Relaxed structures: I-42m V3S(110) on Cmce Ga(001)

3 cells of V3S(110) on 5 of Ga(001), with [001] along [1-10]; the film is strained by −2.2% and −4.1% in the plane and +2.8% along its normal. The learned potential PET-MAD placed the film on the substrate, for up to three pairs of terminations. DFT then relaxed up to 6 Å on each side of the interface, with the rest of the substrate held and the rest of the film rigid, and the same atoms of each slab alone.

The interface (60 Ga, 24 S and 72 V atoms), relaxed in r2SCAN+rVV10:
156
Lattice="4.3917 0 0 -1.8275 19.2244 0 0 0 38.4" pbc="T T F"
Ga 2.13 0.7 6.643
Ga 0.008 4.545 6.643
Ga 2.278 8.39 6.643
Ga 0.155 12.235 6.643
Ga 2.425 16.079 6.643
Ga -0.09 1.877 6.667
Ga 2.179 5.722 6.667
Ga 0.057 9.567 6.667
Ga 2.327 13.412 6.667
Ga 0.204 17.257 6.667
Ga 3.241 3.369 8.664
Ga 1.119 7.214 8.664
Ga -1.003 11.059 8.664
Ga 1.267 14.904 8.664
Ga -0.856 18.749 8.664
Ga 3.269 0.728 9.199
Ga 1.147 4.573 9.199
Ga 3.416 8.418 9.199
Ga 1.294 12.262 9.199
Ga -0.828 16.107 9.199
Ga 0.117 2.522 10.843
Ga 2.387 6.367 10.843
Ga 0.265 10.212 10.843
Ga 2.534 14.057 10.843
Ga 0.412 17.901 10.843
Ga 2.15 1.323 11.561
Ga 0.028 5.168 11.561
Ga 2.298 9.013 11.561
Ga 0.175 12.858 11.561
Ga 2.445 16.703 11.561
Ga 3.285 3.245 13.048
Ga 1.163 7.09 13.048
Ga -0.959 10.935 13.048
Ga 1.31 14.78 13.048
Ga -0.812 18.625 13.048
Ga 3.413 0.6 13.719
Ga 1.267 4.453 13.782
Ga 3.502 8.208 13.828
Ga 1.395 12.11 13.81
Ga -0.724 15.933 13.823
Ga 0.128 10.222 15.347
Ga 2.48 14.045 15.348
Ga 0.052 2.667 15.38
Ga 0.383 17.979 15.39
Ga 2.321 6.456 15.529
Ga 2.11 1.389 15.769
Ga 0.088 5.349 15.985
Ga 2.181 9.044 15.979
Ga 2.491 16.861 16.007
Ga 0.127 12.805 16.071
Ga 1.2 14.413 17.734
Ga 1.235 19.186 17.705
Ga 3.198 2.563 17.806
Ga 1.043 3.853 17.835
Ga -0.953 10.457 17.753
Ga -0.995 15.447 17.872
Ga 1.838 7.609 18.107
Ga 3.452 5.61 18.53
Ga 1.285 11.898 18.507
Ga -0.878 17.998 18.489
V 1.15 5.465 19.989
V -1.013 11.753 19.968
V 1.244 18.22 20.02
V 2.119 1.294 20.095
V -0.055 3.163 20.111
V 0.04 7.668 20.09
V 2.299 9.528 20.068
V 2.314 14.083 20.08
V 0.155 15.909 20.092
S 4.29 0.906 20.649
S 2.12 3.493 20.74
S 0.086 9.868 20.716
S 0.085 13.678 20.653
S 2.32 16.299 20.695
S 2.219 7.361 20.82
V 3.369 5.395 21.272
V 1.264 11.789 21.253
V -0.844 18.198 21.266
V 3.109 0.167 22.598
V 1.002 1.552 22.582
V 3.247 2.829 22.643
V 1.017 4.24 22.644
V 1.205 9.235 22.631
V 3.342 10.64 22.624
V -1.043 12.972 22.6
V 1.217 14.358 22.577
V -0.951 15.631 22.61
V 1.222 17.045 22.619
V 1.058 6.564 22.662
V 3.376 7.971 22.68
V 1.266 11.808 23.827
V -0.82 18.216 23.829
V 3.345 5.396 23.854
S 4.29 0.869 24.521
S 0.138 13.681 24.525
S 2.384 16.364 24.542
S 2.153 3.547 24.563
S 2.234 7.265 24.578
S 0.087 9.957 24.551
V 2.095 1.276 25.046
V -0.052 3.118 25.049
V 2.272 9.534 25.045
V 2.335 14.098 25.042
V 0.181 15.936 25.044
V 0.038 7.694 25.056
V 1.118 5.42 25.306
V -0.955 11.828 25.306
V 1.364 18.236 25.306
V 3.315 5.42 26.701
V 1.242 11.828 26.701
V -0.831 18.236 26.701
V 4.269 1.251 26.943
V 2.125 3.155 26.943
V 2.196 7.659 26.943
V 0.052 9.563 26.943
V 0.123 14.067 26.943
V 2.371 15.972 26.943
S -0.061 3.535 27.43
S 2.258 9.944 27.43
S 0.185 16.352 27.43
S 2.075 0.877 27.454
S 0.002 7.285 27.454
S 2.32 13.693 27.454
V 1.159 5.393 28.128
V -0.914 11.801 28.128
V 1.405 18.209 28.128
V 0.939 0.164 29.389
V 3.129 1.503 29.4
V 0.993 2.842 29.367
V 3.251 4.2 29.403
V 3.258 6.572 29.389
V 1.056 7.911 29.4
V 3.311 9.25 29.367
V 1.178 10.608 29.403
V 1.185 12.98 29.389
V -1.017 14.319 29.4
V 1.238 15.658 29.367
V -0.895 17.016 29.403
V 1.085 5.383 30.649
V -0.989 11.791 30.649
V 1.33 18.199 30.649
V -0.081 1.369 31.519
V 2.152 3.042 31.525
V 2.237 7.777 31.519
V 0.079 9.45 31.525
V 0.164 14.185 31.519
V 2.398 15.858 31.525
S 2.141 0.761 31.77
S -0.006 3.636 31.811
V 3.032 5.415 31.825
S 0.068 7.169 31.77
S 2.313 10.044 31.811
V 0.959 11.823 31.825
S 2.386 13.577 31.77
S 0.24 16.452 31.811
V -1.114 18.232 31.825

The strained slab of I-42m V3S(110) alone (24 S and 72 V atoms), relaxed in r2SCAN+rVV10:
96
Lattice="4.3917 0 0 -1.8275 19.2244 0 0 0 25.6" pbc="T T F"
S 2.054 4.343 6.488
S -0.016 10.752 6.486
S 2.299 17.158 6.487
V 0.804 6.158 7.268
V 3.124 12.566 7.266
V 1.05 18.974 7.267
V -0.202 3.886 7.442
V 2.119 10.295 7.442
V 0.043 16.702 7.441
V 1.923 2.252 7.567
V -0.148 8.662 7.568
V 2.168 15.067 7.567
S 4.126 1.584 7.795
S 2.055 7.993 7.794
S -0.021 14.401 7.797
V 3.102 5.935 8.335
V 1.029 12.344 8.335
V -1.044 18.752 8.335
V 2.959 0.761 9.74
V 0.926 4.839 9.665
V 0.887 7.17 9.74
V 3.244 11.247 9.666
V -1.187 13.577 9.741
V 1.171 17.656 9.665
V 0.879 2.168 9.768
V 3.16 3.42 9.752
V 3.198 8.576 9.768
V 1.087 9.828 9.752
V 1.125 14.985 9.769
V -0.986 16.236 9.75
V 3.236 5.992 10.941
V 1.163 12.4 10.942
V -0.91 18.808 10.942
S 2.017 4.138 11.64
S -0.057 10.545 11.641
S 2.262 16.953 11.639
S 4.156 1.447 11.666
S 2.083 7.854 11.666
S 0.01 14.263 11.667
V 1.964 1.869 12.214
V -0.179 3.725 12.188
V -0.108 8.277 12.214
V 2.14 10.133 12.188
V 2.21 14.685 12.214
V 0.066 16.541 12.188
V 0.998 6.005 12.431
V -1.075 12.413 12.431
V 1.243 18.821 12.431
V 3.195 6.005 13.827
V 1.122 12.413 13.827
V -0.951 18.821 13.827
V 4.149 1.836 14.069
V 2.005 3.741 14.069
V 2.076 8.245 14.069
V -0.068 10.149 14.069
V 0.003 14.653 14.069
V 2.25 16.557 14.069
S 1.954 1.462 14.579
S -0.181 4.121 14.555
S -0.119 7.87 14.579
S 2.138 10.529 14.555
S 2.2 14.279 14.579
S 0.064 16.937 14.555
V 1.039 5.978 15.254
V -1.034 12.387 15.254
V 1.284 18.795 15.254
V 0.819 0.749 16.515
V 3.009 2.088 16.526
V 0.872 3.428 16.493
V 3.13 4.785 16.529
V 3.138 7.157 16.515
V 0.936 8.496 16.526
V 3.191 9.836 16.493
V 1.057 11.194 16.529
V 1.065 13.566 16.515
V -1.137 14.905 16.526
V 1.118 16.244 16.493
V -1.016 17.602 16.529
V 0.964 5.968 17.774
V -1.109 12.377 17.774
V 1.21 18.785 17.774
V 4.19 1.954 18.644
V 2.117 8.362 18.644
V 0.044 14.77 18.644
V 2.032 3.627 18.651
V -0.041 10.035 18.651
V 2.277 16.443 18.651
S 2.02 1.346 18.895
S -0.126 4.221 18.937
S -0.053 7.754 18.895
S 2.192 10.63 18.937
S 2.266 14.162 18.895
S 0.119 17.038 18.937
V 2.912 6.001 18.951
V 0.839 12.409 18.951
V -1.234 18.817 18.951
